Relaxed structures: amorphous Zn57Sn25Si18 oxide

A learned potential made each cell by melting and quenching, and DFT then relaxed it at 0 K.

A cell of the glass, with its volume free (O57Si7Sn10Zn23), relaxed in r2SCAN+rVV10:
97
Lattice="10.6532 0 0 0 10.6532 0 0 0 10.6532" pbc="T T T"
Zn 9.419 7.339 0.003
O 10.391 0.766 0.166
Zn 6.308 2.243 0.158
Sn 3.615 8.972 0.243
O 1.844 9.853 0.21
Zn 2.925 3.115 0.283
O 0.626 6.661 0.58
O 7.751 0.157 0.658
Si 8.916 1.244 0.7
O 5.392 9.5 0.686
O 4.134 4.486 1.022
O 10.204 4.301 1.133
Si 6.65 5.941 1.213
O 8.056 6.697 1.37
O 9.755 8.669 1.518
Zn 0.93 8.881 1.636
O 6.83 4.414 1.727
Si 0.33 5.569 1.741
Zn 0.665 1.157 1.881
O 1.932 2.533 1.865
Zn 3.473 6.257 1.864
Zn 6.354 10.473 2.04
O 5.985 1.808 2.141
Zn 8.594 3.714 2.057
O 5.464 6.627 2.128
O 9.323 1.734 2.229
O 1.828 5.118 2.341
O 2.695 8.147 2.353
Zn 5.144 3.655 2.56
O 10.206 6.209 3.018
Sn 8.795 7.81 2.964
O 0.683 10.363 3.047
Si 2.062 3.61 3.078
O 7.041 8.923 3.062
O 3.528 3.539 3.718
Zn 6.787 2.194 3.927
Sn 5.876 7.528 3.895
O 8.424 3.393 4.043
O 0.808 3.531 4.093
Zn 9.998 2.301 4.161
O 4.526 9.606 4.21
O 7.657 6.605 4.304
Sn 2.804 8.326 4.382
O 4.174 6.784 4.522
O 9.608 8.803 4.5
Si 0.01 10.029 4.486
O 5.954 3.865 4.74
Zn 0.241 5.413 4.698
O 6.703 0.556 4.987
O 1.632 6.717 5.007
O 9.979 0.693 5.177
O 1.404 9.558 5.248
Si 5.619 10.082 5.362
Zn 4.233 3.446 5.596
Sn 7.728 4.503 5.646
O 6.245 8.545 5.747
O 9.631 5.128 6.05
Zn 7.982 7.569 6.1
Zn 8.333 1.003 6.318
O 2.594 4.255 6.406
O 3.196 8.237 6.527
Sn 2.699 6.203 6.636
O 7.844 2.819 6.805
O 4.926 10.304 6.812
O 7.082 5.928 6.905
O 4.602 2.414 7.162
O 9.454 8.022 7.173
Zn 1.789 9.521 7.153
O 2.242 0.728 7.636
Zn 10.068 6.168 7.607
Sn 4.915 8.313 7.628
O 8.393 10.463 7.743
Zn 1.866 3.395 7.918
O 4.331 6.308 7.924
Zn 6.391 2.669 7.992
O 1.271 6.584 7.962
Si 9.378 9.287 8.208
Sn 4.159 0.868 8.347
O 0.296 9.805 8.372
O 6.563 8.239 8.6
Zn 7.433 6.423 8.755
O 0.46 2.646 8.937
O 3.8 9.436 8.924
O 5.974 0.946 9.235
O 9.199 5.679 9.3
Sn 1.156 0.736 9.397
O 5.664 3.594 9.508
O 2.634 4.477 9.457
O 8.818 8.785 9.624
Sn 4.529 5.199 9.715
Zn 6.964 9.846 9.729
Zn 9.721 3.826 9.787
Zn 1.742 6.255 9.751
O 3.019 1.481 9.982
O 6.223 6.125 10.308
O 8.365 2.581 10.573
O 3.444 6.966 10.568

A cell of the glass, with its volume free (O59Si8Sn10Zn23), relaxed in r2SCAN+rVV10:
100
Lattice="10.7694 0 0 0 10.7694 0 0 0 10.7694" pbc="T T T"
Sn 1.244 6.233 0.129
Sn 4.635 6.666 0.074
Sn 6.185 3.375 0.192
Zn 2.915 3.458 0.536
O 6.193 5.388 0.667
Zn 10.522 9.241 0.846
O 7.574 10.286 0.762
O 0.908 3.322 0.85
Sn 9.698 3.597 0.942
O 4.305 10.576 0.908
O 9.811 1.533 1.133
O 8.219 7.655 1.249
O 1.458 10.056 1.207
Sn 1.146 1.311 1.389
O 3.91 6.63 1.944
Si 7.975 9.149 1.881
O 5.749 2.879 2.023
Zn 4.63 1.3 2.125
O 2.878 2.242 2.051
O 1.311 5.897 2.057
Zn 7.392 6.064 2.107
O 8.844 4.552 2.421
O 9.446 9.663 2.377
Si 2.691 6.197 2.9
Zn 9.438 0.784 3.02
O 6.816 9.244 3
O 0.604 1.231 3.346
O 7.846 1.579 3.525
Zn 7.009 3.28 3.568
O 4.89 0.247 3.699
Zn 2.021 3.115 3.773
O 3.01 4.864 3.801
O 7.665 6.656 3.857
O 2.331 7.437 3.891
Zn 9.809 4.759 4.11
Si 5.857 9.804 4.166
O 4.891 8.586 4.635
O 10.2 6.635 4.809
O 5.572 3.206 4.897
Zn 1.442 0.437 4.955
O 0.513 3.783 4.995
Si 8.607 7.205 4.993
O 8.853 8.832 4.954
Zn 4.595 1.531 5.088
O 2.71 1.845 5.1
O 8.248 4.141 5.117
Zn 4.392 4.715 5.154
Zn 7.637 1.211 5.357
Sn 1.201 7.569 5.439
O 9.59 0.615 5.467
O 0.583 9.484 5.472
O 6.604 10.358 5.514
Si 9.754 9.823 5.812
O 5.081 6.301 6.017
Si 4.564 7.841 6.014
Zn 10.442 2.32 6.06
O 8.104 6.856 6.475
O 3.014 8.116 6.453
Si 8.179 3.866 6.709
Zn 0.721 4.846 6.687
O 7.609 2.335 6.916
Zn 5.724 3.069 6.949
O 1.011 1.196 7.026
Zn 2.536 2.519 6.97
O 3.945 3.888 6.95
O 4.813 1.264 7.105
O 9.725 3.937 7.244
O 0.991 6.682 7.203
O 5.527 8.378 7.243
Zn 5.771 10.332 7.33
O 9.519 9.575 7.402
O 7.059 4.656 7.637
Sn 6.542 6.623 7.672
O 1.606 3.905 8.182
Zn 2.226 7.847 8.265
Zn 3.539 4.673 8.625
Si 8.589 9.266 8.735
O 7.215 10.137 8.719
Sn 0.406 0.397 8.778
O 1.584 9.587 8.803
O 5.007 6.09 8.914
O 8.133 7.697 8.944
Zn 4.558 1.537 9.008
Zn 10.65 3.594 8.996
O 9.887 1.827 9.141
O 4.358 10.325 9.107
O 9.632 9.978 9.818
O 4.389 3.218 9.953
O 1.864 1.086 10.144
O 6.331 1.43 10.143
O 2.854 7.783 10.208
Zn 8.406 1.166 10.335
O 10.254 5.144 10.352
Zn 9.043 6.837 10.421
Sn 2.812 9.918 10.44
O 8.121 3.329 10.54
O 2.908 5.237 10.471
Sn 5.904 10.145 10.467
O 0.035 7.695 10.554
O 5.78 8.219 10.766

A cell of the glass, with its volume free (O60Si7Sn11Zn24), relaxed in r2SCAN+rVV10:
102
Lattice="10.8094 0 0 0 10.8094 0 0 0 10.8094" pbc="T T T"
O 6.094 1.715 0.116
Sn 7.815 2.646 0.167
O 4.264 4.977 0.229
Zn 1.11 8.863 0.172
O 2.711 10.03 0.194
O 0.067 10.71 0.197
O 2.213 2.08 0.254
O 2.014 6.923 0.471
O 8.27 10.365 0.636
O 4.512 7.923 0.823
Zn 0.946 5.375 0.86
Zn 6.343 10.779 0.914
Zn 8.677 8.529 1.223
O 9.362 2.396 1.3
O 10.603 8.303 1.515
Zn 9.737 0.405 1.825
Zn 5.127 4.885 1.933
O 6.842 3.824 2.005
O 1.24 3.853 2.126
Sn 1.895 1.845 2.199
Zn 3.139 7.63 2.185
Zn 5.839 8.048 2.224
Zn 10.021 3.873 2.308
O 10.391 5.816 2.302
O 3.772 1.102 2.47
O 5.643 10.037 2.539
Si 10.781 7.309 2.783
O 7.639 8.026 2.777
O 0.386 0.886 2.963
O 4.75 6.627 3.01
Si 4.327 10.613 3.265
O 1.53 7.368 3.364
O 3.252 9.379 3.433
O 4.031 4.205 3.45
O 8.812 10.278 3.542
Si 7.167 3.778 3.612
O 8.804 3.542 3.835
Zn 2.052 4.437 3.845
O 9.895 7.904 3.984
Si 8.48 8.745 3.981
O 2.282 2.444 4.166
O 6.307 2.541 4.348
O 6.777 5.181 4.305
Zn 9.968 0.335 4.81
O 4.638 0.398 4.784
Sn 4.237 2.524 4.764
Sn 4.874 5.744 4.814
Sn 2.107 8.653 4.949
O 0.979 4.953 5.366
O 7.843 8.514 5.445
O 0.863 10.265 5.42
O 3.442 7.13 5.498
Zn 1.566 1.288 5.609
Sn 9.736 3.838 5.631
O 10.606 2.084 5.703
O 9.553 5.854 5.713
Zn 7.178 1.786 6.019
O 4.256 4.167 5.955
O 0.719 7.756 6.135
Si 0.293 6.217 6.178
Zn 7.74 6.685 6.17
O 8.593 0.479 6.345
O 5.829 6.499 6.402
O 3.231 1.725 6.497
O 7.982 3.484 6.506
O 2.872 9.372 6.728
Sn 4.28 0.042 6.916
Zn 7.439 9.811 6.91
O 5.516 9.245 7.149
O 5.937 1.104 7.305
Sn 4.384 7.569 7.35
Zn 0.856 9.456 7.45
Zn 9.739 1.606 7.571
Zn 3.422 4.199 7.652
O 0.445 5.94 7.782
O 10.189 3.632 7.899
O 8.332 6.249 8.004
Zn 8.219 4.299 8.189
O 3.287 6.096 8.263
O 0.25 0.298 8.36
O 8.254 9.217 8.635
Si 0.451 4.573 8.7
O 3.716 0.358 8.924
O 4.717 3.426 8.921
O 1.862 3.864 8.908
Zn 5.495 1.652 9.087
O 3.486 8.52 9.084
O 5.573 6.854 9.169
O 0.055 8.522 9.228
O 8.636 1.552 9.345
Sn 9.542 7.04 9.294
Zn 5.806 4.943 9.503
Zn 6.733 8.333 9.643
Sn 9.413 10.506 9.666
Zn 1.557 0.699 9.906
O 7.543 4.279 9.942
Si 3.927 9.852 9.941
O 10.579 5.269 10.048
Sn 3.719 6.768 10.186
O 5.543 9.85 10.189
Zn 3.336 3.37 10.314
O 8.16 7.335 10.666

A cell of the glass, with its volume free (O60Si8Sn10Zn24), relaxed in r2SCAN+rVV10:
102
Lattice="10.7431 0 0 0 10.7431 0 0 0 10.7431" pbc="T T T"
O 7.749 1.545 0.228
Si 4.815 0.668 0.311
Si 9.195 2.249 0.347
O 4.612 7.418 0.326
O 5.934 10.203 0.282
O 3.311 0.081 0.363
Zn 7.655 5.059 0.456
O 10.735 7.036 0.496
O 7.354 7.678 0.557
Zn 0.491 8.973 0.702
Si 0.912 5.73 0.769
O 2.404 6.389 0.826
O 9.371 9.337 0.882
O 10.209 1.17 1.047
Sn 4.284 5.56 1.086
O 9 3.647 1.16
O 3.264 3.767 1.472
O 6.168 5.009 1.52
O 5.092 1.535 1.706
Zn 7.02 1.333 1.999
O 0.582 5.019 2.171
Sn 8.118 8.676 2.236
O 1.053 10.169 2.267
Zn 2.958 10.572 2.255
Si 10.658 0.634 2.509
Zn 9.911 3.851 2.903
O 4.203 9.328 2.898
O 7.218 10.385 2.91
Sn 4.004 2.796 2.988
O 4.206 6.086 3.082
Zn 6.133 6.074 3.246
O 0.114 2.049 3.284
O 7.828 2.293 3.526
O 6.706 7.899 3.506
O 9.731 10.46 3.519
O 2.905 1.268 3.625
Zn 3.434 7.735 3.588
O 9.437 7.749 3.555
O 7.633 5.008 3.919
Zn 1.298 5.559 3.892
O 5.451 3.575 4.038
O 1.572 7.521 4
Sn 5.762 9.614 4.135
O 2.631 3.95 4.166
Si 7.056 3.53 4.281
Sn 0.189 8.906 4.297
Zn 1.533 2.405 4.492
Zn 8.319 0.662 4.631
O 10.281 4.846 4.623
O 5.227 0.694 4.84
Zn 8.874 6.28 4.832
O 1.254 10.49 5.238
Zn 3.357 0.134 5.4
O 4.339 8.817 5.447
Zn 3.584 4.58 5.659
O 7.197 9.989 5.688
O 7.313 3.237 5.828
O 9.471 0.56 6.198
O 10.214 8.669 6.199
Si 0.319 0.612 6.324
O 0.871 2.158 6.313
Zn 10.714 3.967 6.268
O 4.617 6.067 6.403
O 1.667 5.059 6.525
O 8.022 7.048 6.46
Zn 5.879 0.66 6.693
O 2.112 7.839 6.943
Sn 8.262 8.975 7.023
O 4.235 3.562 7.167
Sn 4.259 7.885 7.176
O 3.888 0.357 7.272
Si 7.691 3.199 7.385
O 9.21 3.854 7.488
Si 1.765 6.276 7.553
O 7.25 1.677 7.771
O 0.738 10.738 7.813
Zn 7.76 6.068 8.045
Sn 0.48 8.664 8.027
Zn 3.915 2.064 8.203
O 6.804 4.312 8.207
Sn 4.892 5.078 8.268
O 0.343 6.583 8.259
O 5.893 6.934 8.513
O 6.862 9.576 8.47
O 3.057 6.247 8.566
O 9.369 8.794 8.72
O 4.14 8.908 8.884
Zn 0.52 1.588 8.988
Zn 2.928 10.546 9.103
Zn 10.065 4.558 9.227
O 2.299 1.914 9.321
Zn 6.992 0.649 9.414
O 9.797 2.51 9.614
O 5.104 1.475 9.687
O 8.631 5.757 9.735
O 1.527 9.046 9.745
Sn 5.937 8.44 10.01
O 4.337 4.483 10.053
Zn 2.912 7.668 10.127
O 0.934 4.606 10.3
Zn 9.102 7.647 10.328
Zn 2.604 3.463 10.398

A cell of the glass, with its volume free (O57Si7Sn10Zn23), relaxed in r2SCAN+rVV10:
97
Lattice="10.6105 0 0 0 10.6105 0 0 0 10.6105" pbc="T T T"
O 9.372 9.519 0.014
O 9.087 2.325 0.137
O 6.133 2.933 0.22
O 6.962 7.71 0.511
O 3.367 3.635 0.613
O 1.496 1.832 0.657
O 4.652 6.481 0.942
O 1.427 9.265 1.204
Zn 6.094 1.392 1.387
Zn 10.469 2.723 1.432
Zn 2.249 0.297 1.729
O 6.114 10.08 1.788
O 9.073 7.359 1.864
O 3.971 1.269 2.019
O 9.987 4.523 2.182
Sn 7.423 8.695 2.288
O 1.325 6.315 2.361
Zn 3.131 6.951 2.381
Zn 0.409 8.101 2.405
Sn 3.522 3.214 2.608
O 1.642 3.643 2.82
Zn 8.461 5.504 2.763
Zn 5.577 6.08 2.817
O 6.756 4.607 2.935
O 7.126 1.818 2.999
Si 0.708 4.962 3.016
Zn 4.679 10.167 3.043
O 10.297 1.719 3.076
O 3.44 8.635 3.211
O 3.875 5.251 3.38
O 8.755 9.625 3.355
O 6.292 7.681 3.586
O 1.793 0.229 3.666
Zn 8.601 0.88 3.686
O 4.492 2.674 4.22
Si 0.677 1.254 4.252
O 0.711 8.384 4.323
Sn 6.524 3.114 4.355
O 8.611 6.467 4.459
O 0.371 5.089 4.626
Zn 9.482 8.347 4.648
Sn 2.447 9.267 4.866
O 4.369 10.437 4.968
O 1.576 2.257 5.16
O 10.152 0.584 5.261
O 8.343 3.391 5.263
Zn 4.155 5.336 5.338
Zn 6.859 7.237 5.48
O 6.64 1.209 5.689
Zn 3.447 2.225 5.82
O 5.659 4.111 5.882
Sn 9.222 5.161 5.851
Zn 1.044 3.857 5.982
O 8.265 8.551 6.145
Si 5.395 0.277 6.176
O 2.852 7.841 6.205
O 2.899 4.146 6.526
O 5.212 6.559 6.536
O 1.999 10.588 6.551
Zn 7.933 2.319 6.866
O 7.734 5.913 6.965
O 5.698 9.541 7.039
Sn 0.124 0.298 7.146
O 10.14 6.706 7.07
O 4.481 1.245 7.191
O 10.208 4.016 7.216
Si 9.12 7.971 7.38
Zn 4.336 8.068 7.437
Zn 1.483 7.521 7.532
Sn 6.115 5.008 7.634
O 10.374 9.02 7.677
O 8.962 0.993 7.757
Si 2.787 4.463 8.145
Zn 3.108 0.089 8.27
O 6.954 3.256 8.297
O 1.861 5.752 8.363
O 4.331 4.498 8.626
Zn 10.532 5.286 8.733
O 8.144 7.999 8.693
O 2.404 8.95 8.804
Zn 6.616 9.348 8.757
O 2.042 3.251 8.977
Zn 5.615 1.887 9.111
O 0.475 0.484 9.169
O 5.098 8.147 9.292
O 6.923 0.419 9.607
O 6.257 5.763 9.626
O 3.684 1.344 9.704
Sn 8.936 0.665 9.754
O 0.19 7.294 9.863
O 9.009 5.27 9.962
Sn 0.787 9.202 9.955
Zn 7.851 3.72 10.128
Si 2.629 2.44 10.292
Si 5.626 7.087 10.369
Sn 8.903 7.213 10.444
Zn 4.991 4.469 10.577

A cell of the glass, with its volume free (O57Si7Sn10Zn23), relaxed in r2SCAN+rVV10:
97
Lattice="10.7405 0 0 0 10.7405 0 0 0 10.7405" pbc="T T T"
O 3.471 7.858 0.103
O 8.156 9.633 0.249
O 3.388 2.085 0.277
Zn 10.19 9.699 0.345
Zn 10.337 1.784 0.436
O 8.464 2.437 0.499
Zn 4.13 9.686 0.589
Si 7.003 3.076 0.783
Zn 2.729 3.926 0.793
O 6.91 4.715 0.776
O 9.49 6.098 0.751
Zn 5.338 6.019 0.994
Zn 10.543 4.519 1.106
O 0.705 8.422 1.155
O 1.55 5.345 1.349
Sn 2.32 7.134 1.521
O 5.769 9.99 1.555
Si 7.341 9.672 1.694
O 2.769 10.654 1.686
O 10.675 0.39 1.778
Si 3.183 1.489 1.801
O 2.049 2.533 2.342
Zn 9.438 7.3 2.288
O 7.632 8.2 2.343
O 6.755 2.753 2.398
O 10.098 3.185 2.44
O 3.998 6.203 2.402
Zn 8.554 1.881 2.609
O 7.97 0.026 2.667
Sn 1.15 9.78 2.746
O 4.431 1.507 2.851
O 2.577 8.37 3.132
Zn 5.415 10.597 3.47
Sn 0.497 2.101 3.629
O 10.34 8.732 3.563
O 6.195 5.921 3.698
Si 4.585 5.699 3.863
O 4.252 4.125 4.034
Sn 5.611 2.707 4.09
O 8.857 6.512 4.056
O 5.351 8.755 4.106
O 1.306 0.392 4.235
Zn 9.118 10.198 4.24
Sn 7.102 7.69 4.265
O 9.428 1.366 4.431
O 6.212 0.974 4.887
Zn 10.524 7.182 4.886
Sn 3.572 8.628 5.035
Zn 7.853 5.121 5.14
O 4.017 6.554 5.155
O 7.966 9.152 5.289
O 1.104 2.925 5.358
O 9.416 3.99 5.433
O 3.652 10.636 5.39
O 6.787 3.516 5.514
O 0.847 5.628 5.568
O 1.677 8.347 5.571
Zn 8.33 2.291 5.722
Si 0.186 4.169 5.917
Zn 2.076 0.834 6.106
O 7.078 6.739 6.156
Zn 5.307 0.111 6.469
Zn 5.301 6.771 6.761
O 10.259 7.85 6.779
Si 0.878 8.701 6.937
O 4.487 8.689 6.939
Zn 8.352 8.163 6.969
O 0.725 10.287 7.138
Zn 1.487 6.042 7.373
O 0.199 4.172 7.562
O 8.354 2.098 7.758
O 5.366 1.347 7.931
O 2.327 1.689 7.955
O 7.641 9.8 7.965
O 5.12 4.246 8.087
O 1.749 7.888 8.123
Zn 8.885 0.356 8.429
Sn 6.525 2.891 8.42
O 2.571 4.935 8.504
O 4.521 6.66 8.539
Zn 1.598 3.265 8.672
Zn 9.571 3.453 8.765
Sn 3.621 8.496 8.818
Zn 1.27 0.295 8.882
O 7.913 4.417 8.885
O 8.347 7.361 8.891
Si 4.111 5.132 8.981
Zn 3.926 1.225 9.228
Sn 7.026 8.746 9.54
O 2.881 10.241 9.525
O 5.235 9.491 9.572
O 10.293 0.33 9.704
O 0.255 3.32 10.175
Sn 7.974 5.901 10.231
O 6.061 2.478 10.343
O 4.14 4.925 10.583
O 6.488 7.169 10.725
